Relaxed structures from a DFT study of randomly placed Pt atoms on Ni sites in NiSi (Pnma); 3.1 per 100 lattice sites, or 6% of the Ni sites

They can include metastable forms, forms that only their symmetry keeps from distorting, and reference structures, such as a clean host or a free molecule. Many lattices were held, and may come from another functional. Learned potentials proposed many of the starting structures, and made any amorphous part.

A periodic cell (90 Ni, 6 Pt and 96 Si atoms), relaxed in PBEsol with the lattice free:
192
Lattice="-0.0053 6.7398 -11.1464 -10.2637 -6.7339 -5.5747 -10.2602 6.736 5.5661" pbc="T T T"
Ni -10.356 -0.84 -15.025
Si -11.924 0.866 -14.419
Si -13.758 2.533 -13.472
Si -8.656 2.611 -13.531
Ni -10.265 0.848 -12.903
Ni -15.345 4.214 -12.903
Ni -10.248 4.221 -12.913
Pt -5.1 4.235 -12.89
Pt -7.681 0.833 -12.236
Ni -12.783 0.869 -12.195
Ni -12.794 4.214 -12.214
Ni -7.696 4.274 -12.22
Si -16.3 5.901 -11.658
Si -11.217 -0.841 -11.633
Si -11.203 2.545 -11.631
Si -5.934 2.465 -11.577
Si -11.214 5.905 -11.647
Si -6.063 5.977 -11.556
Si -14.462 0.85 -10.674
Si -14.457 4.213 -10.68
Si -9.415 4.252 -10.728
Si -9.423 -2.533 -10.598
Si -9.464 0.822 -10.638
Si -4.143 4.225 -10.56
Ni -18.009 5.892 -10.159
Ni -7.752 -0.864 -10.059
Ni -12.876 -0.83 -10.089
Ni -12.88 2.534 -10.102
Ni -12.883 5.9 -10.113
Ni -7.775 5.915 -10.111
Ni -2.607 5.925 -10.097
Pt -7.73 2.581 -10.04
Ni -10.318 -4.23 -9.392
Ni -10.346 -0.841 -9.385
Ni -15.427 2.522 -9.412
Ni -5.132 2.512 -9.362
Ni -10.346 2.554 -9.387
Ni -15.42 5.891 -9.441
Ni -10.349 5.888 -9.429
Ni -5.15 5.922 -9.389
Si -16.988 7.571 -8.961
Si -16.987 4.22 -8.937
Si -11.908 7.578 -8.87
Si -6.74 7.599 -8.929
Si -11.924 -2.531 -8.838
Si -6.761 0.765 -8.761
Si -11.927 0.86 -8.833
Si -11.936 4.216 -8.842
Si -1.667 4.222 -8.841
Si -6.735 4.326 -8.763
Si -18.939 5.873 -8.023
Si -8.651 9.348 -7.951
Si -13.734 -0.834 -7.87
Si -8.639 -0.847 -7.878
Si -13.751 2.524 -7.882
Si -3.461 2.516 -7.857
Si -8.668 5.827 -7.944
Si -13.739 5.882 -7.896
Si -3.459 5.917 -7.867
Si -13.702 9.222 -7.94
Si -8.678 2.534 -7.766
Ni -10.228 -2.531 -7.325
Ni -15.339 0.839 -7.308
Ni -10.244 0.835 -7.311
Ni -5.052 0.809 -7.306
Ni -15.325 4.207 -7.324
Ni -10.254 4.225 -7.311
Ni -5.042 4.244 -7.298
Ni -15.313 7.534 -7.349
Ni -10.26 7.583 -7.332
Ni -5.066 7.583 -7.326
Ni -10.234 10.957 -7.332
Ni -12.786 -2.528 -6.624
Ni -7.66 -2.524 -6.62
Ni -7.664 0.808 -6.611
Ni -12.788 0.851 -6.618
Pt -17.937 4.176 -6.632
Ni -12.793 4.204 -6.622
Ni -7.647 4.245 -6.606
Ni -2.515 4.208 -6.617
Ni -12.778 7.578 -6.635
Pt -7.682 7.585 -6.637
Ni -12.767 10.948 -6.63
Ni -7.647 10.966 -6.631
Si -11.188 -4.208 -6.068
Si -11.209 -0.855 -6.068
Si -11.199 2.53 -6.052
Si -5.977 2.526 -6.127
Si -11.213 5.904 -6.058
Si -11.201 9.272 -6.069
Si -11.2 12.639 -6.081
Si -6.05 -0.849 -6.042
Si -16.259 2.479 -6.007
Si -16.227 5.882 -5.984
Si -5.995 5.876 -5.992
Si -6 9.301 -6.029
Si -9.359 -5.895 -5.115
Si -14.468 -2.517 -5.096
Si -9.364 -2.524 -5.12
Si -14.458 0.834 -5.08
Si -9.411 0.805 -5.121
Si -4.199 0.84 -5.099
Si -14.452 4.192 -5.081
Si -4.183 4.213 -5.071
Si -9.398 4.26 -5.123
Si -14.432 7.568 -5.083
Si -9.354 10.942 -5.126
Si -9.433 7.582 -5.042
Ni -7.756 -4.221 -4.572
Ni -12.879 -4.206 -4.542
Ni -12.877 -0.84 -4.528
Ni -7.767 -0.841 -4.549
Ni -17.999 2.5 -4.5
Ni -12.869 2.52 -4.521
Pt -7.717 2.529 -4.508
Ni -2.614 2.519 -4.524
Ni -12.869 5.885 -4.516
Ni -7.748 5.906 -4.501
Ni -12.866 9.252 -4.52
Ni -7.743 9.275 -4.529
Ni -10.333 -4.205 -3.864
Ni -5.16 -0.823 -3.857
Ni -10.334 -0.853 -3.844
Ni -15.437 -0.842 -3.83
Ni -15.432 2.522 -3.82
Ni -10.326 2.533 -3.827
Ni -5.142 2.524 -3.83
Ni -15.413 5.885 -3.819
Ni -10.331 5.885 -3.819
Ni -5.153 5.909 -3.815
Ni -10.34 9.289 -3.846
Si -11.929 -2.528 -3.281
Si -6.839 -2.528 -3.348
Si -17.035 0.834 -3.26
Si -11.906 0.842 -3.271
Si -1.635 0.846 -3.275
Si -17.038 4.199 -3.251
Si -11.911 4.201 -3.261
Si -11.914 7.575 -3.257
Si -6.763 7.589 -3.251
Si -6.754 0.763 -3.208
Si -6.745 4.292 -3.201
Si -8.65 9.17 -2.376
Si -13.747 -0.836 -2.314
Si -8.644 -0.822 -2.337
Si -3.42 -0.794 -2.348
Si -18.881 2.52 -2.307
Si -13.742 2.531 -2.309
Si -3.48 2.531 -2.309
Si -13.722 5.881 -2.302
Si -8.626 5.895 -2.31
Si -8.663 2.536 -2.208
Ni -15.34 0.848 -1.754
Ni -15.343 4.215 -1.75
Ni -10.228 0.837 -1.742
Ni -5.066 0.859 -1.732
Ni -10.22 4.226 -1.74
Ni -5.064 4.221 -1.725
Ni -10.226 7.571 -1.736
Ni -10.262 10.945 -1.749
Ni -17.914 0.834 -1.057
Ni -12.779 0.85 -1.063
Ni -2.51 0.856 -1.054
Ni -12.773 4.207 -1.05
Ni -7.668 0.829 -1.034
Ni -7.646 4.237 -1.027
Ni -12.766 7.568 -1.042
Ni -7.644 7.555 -1.039
Si -16.311 2.53 -0.509
Si -11.182 2.532 -0.497
Si -6.053 2.539 -0.497
Si -11.176 5.893 -0.475
Si -6.037 5.899 -0.461
Si -11.187 9.252 -0.475
Si -14.463 0.841 0.45
Si -9.364 0.843 0.483
Si -4.195 0.855 0.47
Si -14.467 4.212 0.453
Si -9.349 4.228 0.47
Si -9.335 7.576 0.477
Ni -12.868 2.527 1.02
Ni -7.746 2.541 1.018
Ni -12.862 5.892 1.031
Ni -7.738 5.892 1.05
Ni -15.427 2.515 1.692
Ni -10.322 2.539 1.708
Ni -5.171 2.54 1.721
Ni -10.302 5.9 1.735
Si -11.905 4.211 2.285
Si -6.77 4.208 2.302
Si -8.617 5.896 3.255
Ni -10.214 7.577 3.82

A periodic cell (90 Ni, 6 Pt and 96 Si atoms), relaxed in PBEsol with the lattice free:
192
Lattice="-0.0034 0.0005 -11.1489 -10.3003 -10.0656 -0.0026 -10.2947 10.0598 -0.0037" pbc="T T T"
Si -14.598 -2.533 -10.711
Si -9.342 -2.506 -10.678
Si -4.228 -2.514 -10.674
Si -4.246 0.822 -10.681
Si -14.567 0.901 -10.698
Si -9.355 0.85 -10.676
Si -4.287 4.125 -10.715
Si -14.513 4.212 -10.672
Si -9.375 4.195 -10.682
Si -9.384 7.527 -10.661
Si -9.325 -5.869 -10.574
Si -19.748 0.823 -10.588
Ni -7.767 -7.527 -10.067
Pt -12.909 -4.239 -10.084
Ni -7.757 -4.171 -10.09
Ni -18.072 -0.87 -10.084
Pt -12.887 -0.801 -10.088
Ni -7.765 -0.835 -10.102
Ni -2.641 -0.841 -10.098
Ni -12.913 2.545 -10.109
Ni -7.77 2.519 -10.102
Ni -2.663 2.478 -10.082
Ni -7.777 5.846 -10.107
Ni -12.926 5.865 -10.103
Ni -10.354 -7.549 -9.376
Ni -15.519 -4.226 -9.396
Ni -10.305 -4.173 -9.385
Ni -5.197 -4.182 -9.409
Ni -15.501 -0.838 -9.389
Ni -10.297 -0.834 -9.405
Ni -5.204 -0.843 -9.413
Ni -15.491 2.541 -9.396
Ni -10.323 2.527 -9.415
Ni -5.215 2.496 -9.408
Ni -10.355 5.86 -9.412
Ni -10.368 9.186 -9.402
Si -17.1 -2.544 -8.854
Si -11.935 -5.973 -8.767
Si -6.796 -5.851 -8.828
Si -6.795 -2.506 -8.826
Si -17.095 0.838 -8.843
Si -6.803 0.835 -8.837
Si -1.674 0.817 -8.822
Si -11.901 0.939 -8.779
Si -11.941 4.198 -8.84
Si -6.804 4.18 -8.831
Si -11.971 7.535 -8.843
Si -11.892 -2.512 -8.726
Si -8.648 -7.541 -7.879
Si -8.63 -4.181 -7.871
Si -18.956 -0.856 -7.9
Si -8.632 -0.832 -7.88
Si -3.517 -0.843 -7.887
Si -13.78 2.53 -7.904
Si -8.639 2.516 -7.886
Si -3.526 2.506 -7.875
Si -8.659 5.847 -7.908
Si -13.8 5.87 -7.893
Si -13.836 -4.218 -7.791
Si -13.841 -0.84 -7.775
Ni -10.269 -9.239 -7.334
Ni -10.238 -5.87 -7.309
Ni -15.41 -2.568 -7.332
Ni -10.207 -2.51 -7.282
Ni -5.105 -2.513 -7.312
Ni -5.115 0.832 -7.314
Ni -15.39 0.886 -7.335
Ni -10.221 0.85 -7.298
Ni -15.389 4.202 -7.328
Ni -10.251 4.187 -7.32
Ni -5.119 4.174 -7.303
Ni -10.27 7.533 -7.339
Ni -17.985 0.858 -6.655
Ni -7.695 7.496 -6.663
Ni -12.834 -5.894 -6.603
Ni -7.672 -5.86 -6.627
Ni -12.8 -2.522 -6.601
Ni -7.662 -2.508 -6.614
Ni -7.673 0.841 -6.621
Ni -2.547 0.827 -6.626
Ni -12.796 0.861 -6.621
Ni -12.818 4.19 -6.636
Ni -7.685 4.189 -6.626
Ni -12.839 7.542 -6.635
Si -16.364 -0.845 -6.23
Si -11.242 -7.559 -6.072
Si -11.211 -4.2 -6.053
Si -6.067 -4.19 -6.058
Si -6.073 -0.838 -6.05
Si -0.948 -0.848 -6.071
Si -16.366 2.535 -6.07
Si -6.086 2.507 -6.05
Si -11.246 5.856 -6.074
Si -11.2 -0.826 -6.047
Si -11.205 2.526 -6.041
Si -6.092 5.849 -6.041
Si -9.432 -9.19 -5.152
Si -14.51 -2.615 -5.156
Si -14.489 0.936 -5.154
Si -9.441 7.479 -5.166
Si -14.532 -5.897 -5.1
Si -9.382 -5.855 -5.121
Si -9.354 -2.504 -5.089
Si -4.222 -2.514 -5.102
Si -9.359 0.847 -5.093
Si -4.239 0.824 -5.108
Si -14.506 4.216 -5.131
Si -9.38 4.185 -5.11
Ni -7.774 -7.497 -4.573
Pt -18.088 -0.865 -4.554
Ni -12.915 -4.187 -4.546
Ni -7.756 -4.191 -4.541
Ni -12.87 -0.832 -4.541
Ni -7.76 -0.833 -4.53
Ni -2.628 -0.843 -4.533
Ni -12.901 2.532 -4.534
Ni -7.771 2.515 -4.528
Ni -2.642 2.476 -4.549
Ni -7.792 5.839 -4.534
Ni -12.917 5.868 -4.534
Ni -10.374 -7.565 -3.879
Ni -10.337 -4.175 -3.858
Ni -15.472 2.581 -3.854
Ni -10.383 9.202 -3.856
Ni -15.504 -4.239 -3.837
Ni -5.183 -4.193 -3.846
Pt -15.422 -0.85 -3.846
Ni -10.333 -0.823 -3.837
Ni -5.194 -0.839 -3.84
Ni -10.338 2.523 -3.835
Ni -5.207 2.501 -3.842
Ni -10.361 5.856 -3.845
Si -12.028 -5.889 -3.346
Si -6.79 -5.846 -3.262
Si -11.933 -2.517 -3.276
Si -6.773 -2.509 -3.285
Si -6.796 0.838 -3.27
Si -1.657 0.824 -3.268
Si -11.933 0.855 -3.27
Si -17.052 0.952 -3.312
Si -11.946 4.197 -3.263
Si -6.809 4.175 -3.262
Si -11.957 7.539 -3.271
Si -17.12 -2.641 -3.186
Si -8.629 -7.511 -2.429
Si -8.598 -4.144 -2.359
Si -13.802 -4.211 -2.331
Si -19.041 -0.94 -2.276
Si -8.626 -0.821 -2.33
Si -3.506 -0.848 -2.321
Si -13.795 2.543 -2.331
Si -8.643 2.522 -2.319
Si -3.516 2.484 -2.331
Si -8.68 5.848 -2.317
Si -13.794 5.868 -2.32
Si -13.713 -0.823 -2.246
Ni -10.214 -2.477 -1.774
Ni -10.229 0.871 -1.753
Ni -5.112 4.17 -1.752
Ni -10.3 -9.242 -1.74
Pt -10.284 -5.895 -1.736
Ni -15.4 -2.56 -1.725
Ni -5.1 -2.516 -1.741
Ni -5.112 0.827 -1.744
Ni -15.38 0.881 -1.727
Ni -15.395 4.216 -1.742
Ni -10.258 4.187 -1.741
Ni -10.288 7.512 -1.727
Ni -12.875 -5.921 -1.081
Ni -12.819 -2.54 -1.082
Ni -7.658 -2.506 -1.06
Ni -7.671 0.839 -1.057
Ni -2.549 0.821 -1.052
Ni -12.816 0.906 -1.064
Ni -12.825 4.194 -1.054
Ni -7.687 4.19 -1.055
Ni -12.837 7.537 -1.054
Ni -7.661 -5.84 -1.041
Pt -18.008 0.837 -1.043
Ni -7.693 7.496 -1.026
Si -6.072 -4.177 -0.468
Si -11.15 -4.093 -0.479
Si -16.34 -0.882 -0.45
Si -0.948 -0.857 -0.468
Si -11.147 -0.814 -0.545
Si -6.076 -0.842 -0.477
Si -11.208 2.526 -0.469
Si -6.095 2.498 -0.488
Si -6.082 5.831 -0.469
Si -11.236 5.851 -0.465
Si -11.271 -7.633 -0.403
Si -16.337 2.589 -0.434

A periodic cell (90 Ni, 6 Pt and 96 Si atoms), relaxed in PBEsol with the lattice free:
192
Lattice="5.1826 0.0014 -11.207 10.3657 6.6186 5.6029 5.1877 -13.2483 0.0042" pbc="T T T"
Si 6.121 -2.494 -10.748
Ni 7.702 -7.409 -10.151
Ni 7.721 -4.147 -10.157
Ni 7.732 -0.843 -10.161
Ni 10.338 -10.795 -9.467
Ni 10.332 -7.397 -9.465
Ni 10.319 -4.145 -9.461
Ni 5.167 -0.833 -9.459
Si 8.636 -9.09 -8.948
Si 13.897 -9.107 -8.888
Si 8.701 -2.499 -8.871
Si 8.725 0.803 -8.88
Si 8.695 -5.78 -8.85
Si 12.082 -10.815 -7.984
Si 12.085 -7.391 -7.987
Si 6.828 -4.146 -7.961
Si 12.038 -4.126 -7.968
Si 6.848 -0.845 -7.961
Si 12.016 -0.841 -7.962
Si 6.83 -7.438 -7.942
Pt 10.383 -9.093 -7.352
Ni 15.588 -9.128 -7.37
Ni 10.411 -5.756 -7.366
Ni 15.6 -5.76 -7.375
Ni 5.227 -2.494 -7.351
Ni 10.416 -2.52 -7.373
Ni 5.241 0.801 -7.352
Ni 10.412 0.821 -7.359
Ni 7.787 -9.089 -6.652
Ni 13.009 -9.125 -6.684
Ni 7.797 -5.781 -6.659
Ni 13.01 -5.752 -6.684
Ni 7.807 -2.514 -6.683
Ni 13.002 -2.472 -6.666
Ni 7.82 0.822 -6.682
Ni 13 4.13 -6.671
Ni 12.999 0.79 -6.647
Si 14.677 -7.445 -6.149
Si 9.416 -4.126 -6.063
Si 14.608 -4.114 -6.072
Si 9.501 -0.852 -6.13
Si 4.235 -0.842 -6.072
Si 9.411 2.466 -6.078
Si 14.604 2.472 -6.074
Si 9.397 -10.831 -6.018
Si 9.41 -7.352 -6.013
Si 14.623 -0.839 -6.049
Si 6.105 -5.787 -5.152
Si 16.424 -5.753 -5.184
Si 11.267 -5.741 -5.189
Si 6.065 -2.537 -5.18
Si 11.309 -2.486 -5.156
Si 6.07 0.854 -5.178
Si 11.249 4.094 -5.185
Si 11.296 -9.151 -5.075
Si 6.121 -9.092 -5.134
Si 16.48 -2.472 -5.147
Si 11.298 0.803 -5.143
Si 16.464 0.83 -5.148
Ni 7.725 -4.158 -4.552
Ni 2.549 -0.843 -4.552
Ni 12.91 2.447 -4.56
Ni 7.724 -10.764 -4.539
Pt 18.12 -7.452 -4.539
Ni 7.726 -7.424 -4.542
Pt 12.949 -7.432 -4.534
Ni 18.067 -4.152 -4.549
Ni 12.922 -4.112 -4.549
Pt 7.753 -0.842 -4.537
Ni 12.92 -0.84 -4.549
Ni 7.732 2.458 -4.549
Ni 5.141 -7.414 -3.87
Ni 5.134 -4.149 -3.854
Ni 10.342 -4.128 -3.856
Ni 15.509 -4.12 -3.855
Ni 5.122 -0.846 -3.852
Ni 15.502 -0.829 -3.851
Ni 10.337 2.466 -3.862
Ni 15.5 2.477 -3.865
Ni 10.318 -10.782 -3.834
Ni 10.319 -7.426 -3.831
Ni 15.522 -7.45 -3.834
Ni 10.355 -0.851 -3.845
Si 8.713 -9.095 -3.275
Si 8.726 -5.772 -3.252
Si 3.522 -2.498 -3.264
Si 3.524 0.805 -3.271
Si 13.893 0.813 -3.263
Si 13.926 -9.184 -3.204
Si 13.928 -5.704 -3.19
Si 19.088 -5.727 -3.186
Si 8.734 -2.569 -3.191
Si 13.899 -2.475 -3.249
Si 8.738 0.88 -3.192
Si 13.902 4.052 -3.212
Si 6.904 -10.798 -2.366
Si 6.889 -7.392 -2.366
Si 6.842 -4.134 -2.352
Si 12.039 -4.135 -2.34
Si 17.2 -4.138 -2.33
Si 1.667 -0.841 -2.347
Si 12.043 -0.848 -2.342
Si 6.837 2.471 -2.338
Si 12.03 2.467 -2.348
Si 17.173 -7.456 -2.241
Si 11.983 -7.437 -2.232
Si 6.782 -0.851 -2.247
Ni 10.398 -9.121 -1.754
Ni 5.207 0.829 -1.752
Ni 15.585 0.822 -1.751
Pt 5.208 -9.101 -1.731
Ni 5.233 -5.762 -1.75
Ni 10.412 -5.763 -1.736
Ni 15.607 -5.778 -1.713
Ni 5.21 -2.522 -1.744
Ni 10.436 -2.494 -1.731
Ni 15.596 -2.481 -1.74
Ni 10.444 0.788 -1.744
Ni 10.428 4.135 -1.733
Ni 7.836 -9.099 -1.051
Ni 13.004 -9.102 -1.058
Ni 2.632 -2.497 -1.058
Ni 2.639 0.813 -1.06
Ni 7.813 0.798 -1.056
Ni 13.005 0.818 -1.06
Ni 7.827 -5.765 -1.049
Ni 13.009 -5.771 -1.03
Ni 18.173 -5.795 -1.028
Ni 7.815 -2.505 -1.034
Ni 13.014 -2.49 -1.045
Ni 12.997 4.111 -1.041
Si 9.43 -10.766 -0.462
Si 14.618 -7.452 -0.457
Si 9.428 -7.435 -0.483
Si 4.233 -0.852 -0.479
Si 9.434 -0.846 -0.457
Si 14.62 -0.829 -0.456
Si 9.517 2.461 -0.505
Si 14.602 2.46 -0.459
Si 4.23 -7.358 -0.4
Si 4.238 -4.148 -0.444
Si 9.448 -4.129 -0.435
Si 14.631 -4.127 -0.435
Si 11.252 -9.072 0.429
Si 6.056 0.776 0.428
Si 6.137 -12.429 0.455
Si 6.13 -5.778 0.451
Si 11.294 -5.786 0.468
Si 16.484 -5.802 0.482
Si 6.104 -2.503 0.457
Si 11.317 -2.485 0.459
Si 11.306 0.817 0.462
Si 11.304 4.126 0.477
Si 6.176 -9.098 0.554
Ni 7.751 -10.788 1.047
Ni 7.755 -7.423 1.044
Ni 12.915 -7.43 1.047
Ni 12.914 -4.164 1.049
Ni 7.736 -4.125 1.049
Ni 7.727 -0.862 1.046
Ni 12.915 -0.805 1.046
Pt 7.751 2.47 1.064
Ni 12.913 2.468 1.055
Ni 15.522 -7.458 1.749
Ni 10.324 -7.445 1.74
Ni 15.518 -4.154 1.739
Ni 5.136 -0.856 1.74
Ni 10.337 -0.841 1.745
Ni 5.126 2.478 1.749
Ni 10.334 -4.121 1.753
Ni 10.35 2.468 1.764
Si 8.728 -5.766 2.324
Si 13.904 -5.795 2.344
Si 8.718 -2.486 2.345
Si 13.831 -2.482 2.271
Si 8.733 0.73 2.396
Si 13.889 0.829 2.354
Si 8.73 4.214 2.39
Si 12.018 -7.457 3.246
Si 12.034 -4.128 3.257
Si 12.028 -0.826 3.26
Si 6.807 2.466 3.348
Si 12.032 2.467 3.259
Ni 15.616 -5.799 3.84
Ni 10.415 -2.477 3.854
Ni 10.419 0.814 3.869
Ni 10.432 4.109 3.854
Ni 12.991 -5.785 4.52
Ni 12.976 -2.474 4.559
Ni 12.989 0.826 4.552
Si 9.509 5.789 5.079
Si 14.592 -4.224 5.201
